Relaxed structures from a DFT study of Sn on Ge's site at the 30° Shockley partial in Ge (Fd-3m)

They can include metastable forms and reference structures, such as a clean host or a free molecule. Learned potentials proposed many of the starting structures, and made any amorphous part.

The defect in the dipole's cell (Ge575Sn, charge +2), relaxed in r2SCAN:
576
Lattice="21.4749 -19.7064 0.976 20.3655 19.7064 -0.8394 0 0 16.0607" pbc="T T T"
Ge 12.513 9.42 -0.336
Ge 28.769 10.257 -0.283
Ge 17.221 6.143 -0.164
Ge 26.493 6.962 -0.191
Ge 19.523 9.416 -0.153
Ge 26.47 9.414 -0.202
Ge 14.854 10.225 -0.213
Ge 21.842 10.232 -0.151
Ge 14.883 12.693 -0.185
Ge 24.166 13.514 -0.15
Ge 21.94 2.86 -0.054
Ge 17.277 3.683 -0.095
Ge 24.244 3.684 -0.081
Ge 24.186 6.14 -0.139
Ge 19.543 6.955 -0.137
Ge 21.852 12.693 -0.119
Ge 17.22 13.51 -0.126
Ge 24.206 15.973 -0.079
Ge 17.286 15.973 -0.042
Ge 19.624 16.805 -0.025
Ge 19.743 -0.416 0.087
Ge 15.196 0.405 0.073
Ge 22.043 0.403 0.065
Ge 12.931 -0.428 0.153
Ge 12.968 -2.899 0.286
Ge 26.886 -2.869 0.274
Ge 29.326 -6.955 0.43
Ge 10.746 -6.3 0.459
Ge 31.663 -6.101 0.533
Ge 10.738 -3.893 0.456
Ge 31.661 -3.608 0.474
Ge 8.407 -7.018 0.579
Ge 6.141 -2.891 0.696
Ge 34.035 -2.842 0.878
Ge 6.208 -0.406 0.871
Ge 3.95 0.431 0.974
Ge 41.314 -0.429 1.117
Ge 39.034 0.415 1.186
Ge 4.235 2.889 1.206
Ge 34.263 -0.392 1.343
Ge 6.603 3.69 1.281
Ge 6.649 6.157 1.372
Ge 34.568 3.767 1.499
Ge 34.587 6.207 1.545
Ge 8.998 6.94 1.583
Ge 11.347 10.265 1.644
Ge 32.26 3.005 1.725
Ge 13.71 6.136 1.747
Ge 29.949 7.031 1.685
Ge 29.937 9.466 1.701
Ge 9.599 -0.651 1.789
Ge 11.433 2.812 1.753
Ge 13.753 3.67 1.832
Ge 27.663 6.159 1.807
Ge 16.039 6.953 1.828
Ge 16.029 9.417 1.807
Ge 25.311 10.227 1.814
Ge 25.312 12.68 1.839
Ge 18.455 2.862 1.937
Ge 25.414 2.867 1.929
Ge 20.768 3.678 1.942
Ge 27.709 3.702 1.865
Ge 20.709 6.137 1.88
Ge 23.023 6.953 1.869
Ge 23 9.41 1.854
Ge 18.356 10.232 1.851
Ge 18.376 12.695 1.885
Ge 20.7 13.515 1.897
Ge 30.089 -0.398 2.028
Ge 25.534 0.408 2.032
Ge 20.758 15.975 1.977
Ge 23.078 16.807 1.951
Ge 16.282 -0.419 2.134
Ge 23.239 -0.418 2.068
Ge 11.747 0.386 2.134
Ge 18.583 0.406 2.092
Ge 18.772 -16.817 2.202
Ge 21.091 -15.986 2.176
Ge 21.066 -3.69 2.213
Ge 16.42 -2.876 2.228
Ge 23.379 -2.875 2.218
Ge 21.144 -13.526 2.257
Ge 16.529 -12.688 2.312
Ge 23.469 -12.708 2.27
Ge 16.527 -10.236 2.338
Ge 23.485 -10.245 2.303
Ge 18.839 -9.421 2.299
Ge 25.813 -9.433 2.349
Ge 18.814 -6.964 2.285
Ge 25.8 -6.969 2.328
Ge 14.172 -6.163 2.35
Ge 21.127 -6.149 2.274
Ge 14.126 -3.708 2.293
Ge 28.083 -3.684 2.325
Ge 28.128 -6.15 2.41
Ge 9.581 -3.006 2.43
Ge 30.403 -2.825 2.406
Ge 32.24 0.644 2.353
Ge 30.493 -10.281 2.514
Ge 11.896 -9.456 2.46
Ge 11.88 -7.017 2.48
Ge 32.842 -6.957 2.575
Ge 7.252 -6.213 2.606
Ge 7.275 -3.774 2.65
Ge 35.191 -6.171 2.782
Ge 7.581 0.38 2.798
Ge 35.238 -3.703 2.87
Ge 37.607 -2.9 2.944
Ge 2.843 -0.426 2.976
Ge 0.56 0.416 3.043
Ge 37.898 -0.442 3.173
Ge 35.637 0.396 3.27
Ge 7.802 2.827 3.271
Ge 35.701 2.882 3.454
Ge 10.175 6.081 3.626
Ge 33.431 7.011 3.572
Ge 10.172 3.586 3.686
Ge 31.101 3.887 3.698
Ge 31.091 6.295 3.695
Ge 12.51 6.936 3.727
Ge 12.514 9.42 3.681
Ge 28.783 10.249 3.736
Ge 26.501 6.969 3.822
Ge 26.474 9.422 3.813
Ge 14.851 10.235 3.801
Ge 14.873 12.708 3.829
Ge 14.946 2.855 3.884
Ge 28.87 2.891 3.869
Ge 17.27 3.675 3.924
Ge 24.249 3.683 3.933
Ge 17.215 6.136 3.852
Ge 24.195 6.141 3.875
Ge 19.537 6.952 3.879
Ge 19.523 9.414 3.862
Ge 21.842 10.232 3.864
Ge 21.859 12.694 3.893
Ge 17.212 13.514 3.893
Ge 24.177 13.514 3.863
Ge 24.229 15.975 3.931
Ge 28.906 0.418 4.007
Ge 21.946 2.862 3.96
Ge 17.27 15.976 3.98
Ge 19.606 16.805 3.995
Ge 19.785 -0.414 4.091
Ge 26.639 -0.415 4.083
Ge 15.071 0.401 4.122
Ge 22.082 0.405 4.07
Ge 22.226 -16.817 4.179
Ge 17.637 -15.982 4.23
Ge 24.562 -15.986 4.197
Ge 17.592 -3.695 4.235
Ge 24.56 -3.695 4.25
Ge 19.895 -2.872 4.209
Ge 12.763 -0.453 4.231
Ge 17.674 -13.523 4.302
Ge 24.624 -13.524 4.282
Ge 19.989 -12.703 4.272
Ge 26.962 -12.713 4.345
Ge 19.997 -10.242 4.304
Ge 22.317 -9.428 4.306
Ge 15.344 -6.971 4.345
Ge 22.295 -6.967 4.291
Ge 17.651 -6.151 4.293
Ge 24.617 -6.155 4.319
Ge 12.969 -2.901 4.309
Ge 26.876 -2.865 4.291
Ge 13.068 -10.263 4.435
Ge 26.989 -10.243 4.371
Ge 15.368 -9.423 4.355
Ge 29.336 -6.949 4.444
Ge 29.327 -9.433 4.492
Ge 10.698 -6.169 4.484
Ge 31.674 -6.098 4.541
Ge 10.68 -3.707 4.489
Ge 31.687 -3.605 4.479
Ge 8.402 -7.012 4.599
Ge 6.186 -2.921 4.701
Ge 6.408 -0.455 4.818
Ge 34.077 -2.861 4.876
Ge 4.108 0.41 4.939
Ge 32.311 0.636 4.928
Ge 41.235 -0.428 5.168
Ge 38.948 0.413 5.243
Ge 4.259 2.879 5.21
Ge 34.451 -0.427 5.251
Ge 6.618 3.682 5.276
Ge 6.66 6.152 5.376
Ge 34.588 3.774 5.481
Ge 32.292 2.99 5.604
Ge 34.594 6.212 5.554
Ge 9.004 6.94 5.592
Ge 29.95 7.024 5.738
Ge 29.939 9.46 5.735
Ge 11.346 10.268 5.658
Ge 11.401 2.795 5.783
Ge 13.699 6.124 5.767
Ge 27.658 6.16 5.827
Ge 16.031 6.945 5.842
Ge 16.026 9.411 5.817
Ge 25.309 10.224 5.831
Ge 30.266 -0.369 5.932
Ge 13.735 3.652 5.853
Ge 27.703 3.705 5.872
Ge 20.711 6.138 5.893
Ge 23.024 6.954 5.881
Ge 22.998 9.41 5.868
Ge 18.355 10.227 5.865
Ge 18.379 12.691 5.895
Ge 25.306 12.676 5.862
Ge 20.704 13.513 5.907
Ge 18.459 2.863 5.95
Ge 25.41 2.868 5.95
Ge 20.771 3.68 5.955
Ge 20.764 15.974 5.983
Ge 23.087 16.808 5.956
Ge 16.318 -0.42 6.101
Ge 23.218 -0.418 6.108
Ge 18.608 0.407 6.075
Ge 25.507 0.41 6.082
Ge 18.758 -16.819 6.224
Ge 21.081 -15.985 6.197
Ge 21.064 -3.691 6.23
Ge 16.424 -2.877 6.234
Ge 23.376 -2.874 6.235
Ge 21.138 -13.524 6.275
Ge 16.533 -12.684 6.322
Ge 23.463 -12.702 6.288
Ge 23.485 -10.239 6.319
Ge 18.84 -9.42 6.316
Ge 18.812 -6.963 6.305
Ge 25.809 -6.959 6.342
Ge 21.126 -6.149 6.292
Ge 14.131 -3.712 6.313
Ge 28.104 -3.663 6.334
Ge 11.574 0.36 6.256
Ge 16.528 -10.233 6.353
Ge 11.896 -9.462 6.446
Ge 25.816 -9.426 6.366
Ge 11.884 -7.024 6.442
Ge 14.177 -6.167 6.357
Ge 28.141 -6.135 6.42
Ge 30.439 -2.805 6.404
Ge 30.495 -10.281 6.528
Ge 32.838 -6.952 6.594
Ge 7.243 -6.215 6.629
Ge 9.548 -2.995 6.579
Ge 7.252 -3.78 6.701
Ge 35.184 -6.166 6.806
Ge 35.228 -3.696 6.903
Ge 2.91 -0.424 6.929
Ge 7.394 0.418 6.922
Ge 37.588 -2.891 6.97
Ge 0.623 0.417 7.004
Ge 37.758 -0.422 7.234
Ge 9.53 -0.644 7.254
Ge 35.459 0.443 7.344
Ge 7.766 2.85 7.305
Ge 35.66 2.912 7.477
Ge 10.166 6.086 7.645
Ge 33.433 7.012 7.584
Ge 10.154 3.593 7.709
Ge 31.154 3.714 7.687
Ge 31.135 6.174 7.696
Ge 12.504 6.938 7.743
Ge 12.513 9.421 7.694
Ge 28.768 10.26 7.746
Ge 26.493 6.961 7.84
Ge 26.47 9.414 7.829
Ge 14.853 10.227 7.812
Ge 14.882 12.695 7.836
Ge 29.059 0.442 7.949
Ge 14.96 2.854 7.896
Ge 28.868 2.892 7.874
Ge 17.276 3.684 7.936
Ge 24.244 3.685 7.95
Ge 17.221 6.144 7.866
Ge 24.186 6.141 7.892
Ge 19.542 6.956 7.894
Ge 19.522 9.416 7.878
Ge 21.842 10.232 7.88
Ge 21.851 12.693 7.912
Ge 17.219 13.511 7.901
Ge 24.165 13.514 7.881
Ge 21.94 2.861 7.977
Ge 17.285 15.974 7.985
Ge 24.206 15.973 7.952
Ge 19.622 16.806 8.002
Ge 19.74 -0.416 8.117
Ge 26.753 -0.411 8.058
Ge 15.195 0.405 8.105
Ge 22.039 0.403 8.093
Ge 22.239 -16.816 8.185
Ge 17.616 -15.985 8.249
Ge 24.574 -15.988 8.2
Ge 19.888 -2.873 8.225
Ge 12.93 -0.427 8.184
Ge 17.665 -13.524 8.319
Ge 24.63 -13.526 8.289
Ge 19.983 -12.705 8.289
Ge 19.997 -10.243 8.32
Ge 22.318 -9.426 8.323
Ge 22.301 -6.964 8.305
Ge 17.64 -6.15 8.31
Ge 24.624 -6.15 8.333
Ge 17.584 -3.692 8.252
Ge 24.568 -3.688 8.261
Ge 12.968 -2.899 8.317
Ge 26.89 -2.864 8.301
Ge 26.969 -12.721 8.354
Ge 26.99 -10.249 8.384
Ge 15.362 -9.429 8.371
Ge 15.333 -6.976 8.363
Ge 13.051 -10.246 8.45
Ge 29.327 -9.434 8.506
Ge 29.33 -6.949 8.46
Ge 10.745 -6.299 8.489
Ge 10.738 -3.892 8.487
Ge 31.671 -3.599 8.499
Ge 8.406 -7.015 8.61
Ge 31.666 -6.095 8.56
Ge 6.14 -2.89 8.727
Ge 34.045 -2.845 8.907
Ge 6.207 -0.405 8.903
Ge 3.949 0.432 9.005
Ge 41.31 -0.428 9.135
Ge 39.029 0.416 9.195
Ge 4.235 2.889 9.237
Ge 6.603 3.69 9.311
Ge 34.282 -0.397 9.351
Ge 6.649 6.157 9.402
Ge 34.566 3.767 9.527
Ge 34.586 6.207 9.575
Ge 8.998 6.94 9.612
Ge 32.257 3.007 9.736
Ge 29.954 7.023 9.699
Ge 29.939 9.46 9.722
Ge 11.346 10.267 9.673
Ge 9.599 -0.651 9.821
Ge 11.433 2.812 9.784
Ge 13.709 6.137 9.777
Ge 27.667 6.154 9.835
Ge 16.027 9.42 9.836
Ge 25.311 10.227 9.845
Ge 13.753 3.671 9.863
Ge 27.716 3.696 9.895
Ge 20.71 6.137 9.911
Ge 16.038 6.955 9.858
Ge 23.023 6.953 9.9
Ge 23 9.411 9.885
Ge 18.355 10.233 9.882
Ge 18.373 12.697 9.915
Ge 25.311 12.679 9.87
Ge 20.698 13.516 9.927
Ge 30.091 -0.398 10.035
Ge 25.541 0.408 10.045
Ge 18.455 2.862 9.968
Ge 25.418 2.866 9.957
Ge 20.768 3.678 9.972
Ge 20.754 15.977 10.007
Ge 23.075 16.808 9.981
Ge 23.243 -0.418 10.089
Ge 18.583 0.406 10.123
Ge 18.768 -16.817 10.23
Ge 21.088 -15.987 10.205
Ge 21.067 -3.69 10.242
Ge 23.38 -2.874 10.246
Ge 16.282 -0.419 10.165
Ge 11.746 0.386 10.165
Ge 21.143 -13.526 10.286
Ge 16.528 -12.688 10.342
Ge 23.468 -12.708 10.299
Ge 23.485 -10.245 10.333
Ge 18.839 -9.421 10.329
Ge 18.814 -6.964 10.314
Ge 21.128 -6.149 10.303
Ge 14.126 -3.708 10.323
Ge 16.42 -2.876 10.258
Ge 32.252 0.638 10.292
Ge 16.527 -10.236 10.368
Ge 25.814 -9.433 10.379
Ge 25.801 -6.967 10.358
Ge 14.172 -6.164 10.379
Ge 28.13 -6.147 10.439
Ge 28.086 -3.681 10.353
Ge 30.408 -2.822 10.431
Ge 30.493 -10.28 10.543
Ge 11.896 -9.458 10.488
Ge 11.88 -7.019 10.509
Ge 9.58 -3.006 10.461
Ge 32.842 -6.953 10.605
Ge 7.252 -6.214 10.637
Ge 7.275 -3.774 10.681
Ge 35.195 -6.181 10.807
Ge 7.579 0.38 10.829
Ge 35.249 -3.718 10.892
Ge 37.612 -2.899 10.973
Ge 2.836 -0.425 11.005
Ge 0.551 0.416 11.068
Ge 37.915 -0.44 11.188
Ge 35.66 0.395 11.28
Ge 7.801 2.827 11.302
Ge 35.693 2.883 11.488
Ge 33.431 7.012 11.602
Ge 10.172 3.586 11.717
Ge 31.101 3.896 11.719
Ge 10.175 6.082 11.656
Ge 31.088 6.301 11.714
Ge 12.513 9.421 11.711
Ge 12.509 6.937 11.757
Ge 26.476 9.42 11.842
Ge 14.851 10.235 11.832
Ge 28.786 10.242 11.761
Ge 14.946 2.855 11.914
Ge 28.875 2.882 11.903
Ge 17.215 6.138 11.883
Ge 24.197 6.14 11.904
Ge 19.537 6.953 11.909
Ge 26.504 6.967 11.851
Ge 19.522 9.415 11.892
Ge 21.842 10.233 11.894
Ge 14.873 12.707 11.861
Ge 21.858 12.695 11.924
Ge 17.211 13.514 11.925
Ge 24.176 13.515 11.893
Ge 28.897 0.404 12.027
Ge 21.948 2.862 11.989
Ge 17.269 3.677 11.954
Ge 24.253 3.681 11.962
Ge 17.269 15.977 12.013
Ge 24.227 15.976 11.961
Ge 19.605 16.806 12.027
Ge 19.79 -0.414 12.12
Ge 26.628 -0.419 12.102
Ge 22.089 0.405 12.096
Ge 22.223 -16.817 12.208
Ge 24.561 -15.987 12.226
Ge 19.897 -2.871 12.238
Ge 15.072 0.401 12.153
Ge 17.631 -15.984 12.261
Ge 17.674 -13.523 12.332
Ge 24.623 -13.524 12.311
Ge 19.989 -12.704 12.302
Ge 19.997 -10.242 12.334
Ge 22.316 -9.429 12.336
Ge 22.294 -6.968 12.321
Ge 17.652 -6.15 12.323
Ge 24.615 -6.158 12.349
Ge 17.593 -3.694 12.265
Ge 24.558 -3.698 12.278
Ge 12.969 -2.901 12.339
Ge 26.873 -2.869 12.32
Ge 12.764 -0.453 12.262
Ge 26.962 -12.714 12.375
Ge 26.988 -10.244 12.401
Ge 15.369 -9.421 12.385
Ge 15.345 -6.97 12.375
Ge 13.068 -10.262 12.464
Ge 29.328 -9.433 12.522
Ge 29.335 -6.949 12.474
Ge 10.699 -6.171 12.513
Ge 10.68 -3.708 12.519
Ge 31.688 -3.595 12.512
Ge 8.404 -7.017 12.627
Ge 31.675 -6.093 12.573
Ge 6.184 -2.922 12.732
Ge 6.404 -0.455 12.849
Ge 34.104 -2.9 12.91
Ge 4.102 0.41 12.969
Sn 32.325 0.606 13.002
Ge 41.232 -0.427 13.199
Ge 4.258 2.879 13.24
Ge 34.608 -0.506 13.292
Ge 38.943 0.411 13.276
Ge 6.617 3.682 13.307
Ge 6.658 6.152 13.406
Ge 34.6 3.804 13.519
Ge 34.607 6.235 13.587
Ge 9.003 6.939 13.622
Ge 32.288 3.105 13.673
Ge 11.345 10.267 13.689
Ge 11.401 2.795 13.813
Ge 13.699 6.124 13.797
Ge 29.953 7.02 13.768
Ge 16.025 9.413 13.849
Ge 29.94 9.458 13.765
Ge 13.735 3.652 13.883
Ge 27.705 3.703 13.901
Ge 20.712 6.138 13.923
Ge 27.66 6.159 13.857
Ge 16.031 6.946 13.873
Ge 23.026 6.952 13.91
Ge 22.999 9.409 13.898
Ge 18.355 10.227 13.896
Ge 25.31 10.224 13.86
Ge 18.378 12.691 13.926
Ge 25.306 12.675 13.891
Ge 20.703 13.514 13.938
Ge 30.148 -0.431 14.016
Ge 18.46 2.863 13.98
Ge 25.411 2.867 13.981
Ge 20.772 3.679 13.985
Ge 20.764 15.975 14.014
Ge 23.087 16.809 13.987
Ge 16.321 -0.42 14.13
Ge 23.222 -0.418 14.139
Ge 18.612 0.407 14.105
Ge 25.513 0.409 14.113
Ge 21.078 -15.987 14.227
Ge 18.755 -16.82 14.254
Ge 21.136 -13.527 14.305
Ge 23.461 -12.707 14.318
Ge 23.481 -10.245 14.349
Ge 18.845 -9.414 14.346
Ge 18.815 -6.959 14.335
Ge 21.128 -6.147 14.322
Ge 14.132 -3.712 14.343
Ge 21.066 -3.689 14.26
Ge 16.425 -2.877 14.264
Ge 23.378 -2.874 14.265
Ge 11.574 0.36 14.286
Ge 16.544 -12.67 14.353
Ge 16.535 -10.223 14.384
Ge 25.81 -9.435 14.396
Ge 25.798 -6.972 14.372
Ge 14.178 -6.167 14.387
Ge 28.082 -3.693 14.365
Ge 30.408 -2.848 14.443
Ge 11.897 -9.462 14.476
Ge 11.884 -7.024 14.473
Ge 28.127 -6.157 14.451
Ge 30.494 -10.282 14.558
Ge 32.837 -6.953 14.626
Ge 9.548 -2.996 14.609
Ge 7.245 -6.219 14.658
Ge 7.253 -3.782 14.73
Ge 35.186 -6.178 14.846
Ge 35.234 -3.712 14.949
Ge 37.59 -2.892 15.006
Ge 2.905 -0.423 14.961
Ge 0.617 0.417 15.039
Ge 7.393 0.418 14.951
Ge 9.53 -0.644 15.282
Ge 37.777 -0.424 15.288
Ge 7.765 2.849 15.336
Ge 35.483 0.439 15.405
Ge 35.661 2.912 15.509
Ge 33.434 7.017 15.618
Ge 10.154 3.593 15.739
Ge 10.166 6.086 15.675
Ge 31.128 6.195 15.746
Ge 31.141 3.743 15.754
Ge 12.504 6.937 15.773
Ge 14.961 2.854 15.926
Ge 28.863 2.896 15.909
Ge 29.028 0.444 16.019
Ge 26.733 -0.414 16.109
Ge 22.238 -16.817 16.215
Ge 24.573 -15.989 16.23
Ge 17.618 -15.985 16.281
Ge 24.629 -13.527 16.32
Ge 19.984 -12.705 16.321
Ge 22.299 -6.966 16.337
Ge 17.641 -6.149 16.34
Ge 17.585 -3.691 16.283
Ge 24.564 -3.691 16.293
Ge 19.889 -2.873 16.255
Ge 17.667 -13.523 16.35
Ge 26.968 -12.723 16.385
Ge 26.988 -10.251 16.415
Ge 19.998 -10.243 16.351
Ge 15.363 -9.426 16.402
Ge 22.317 -9.428 16.354
Ge 15.334 -6.974 16.394
Ge 24.621 -6.153 16.364
Ge 13.051 -10.242 16.482
Ge 29.325 -9.438 16.537
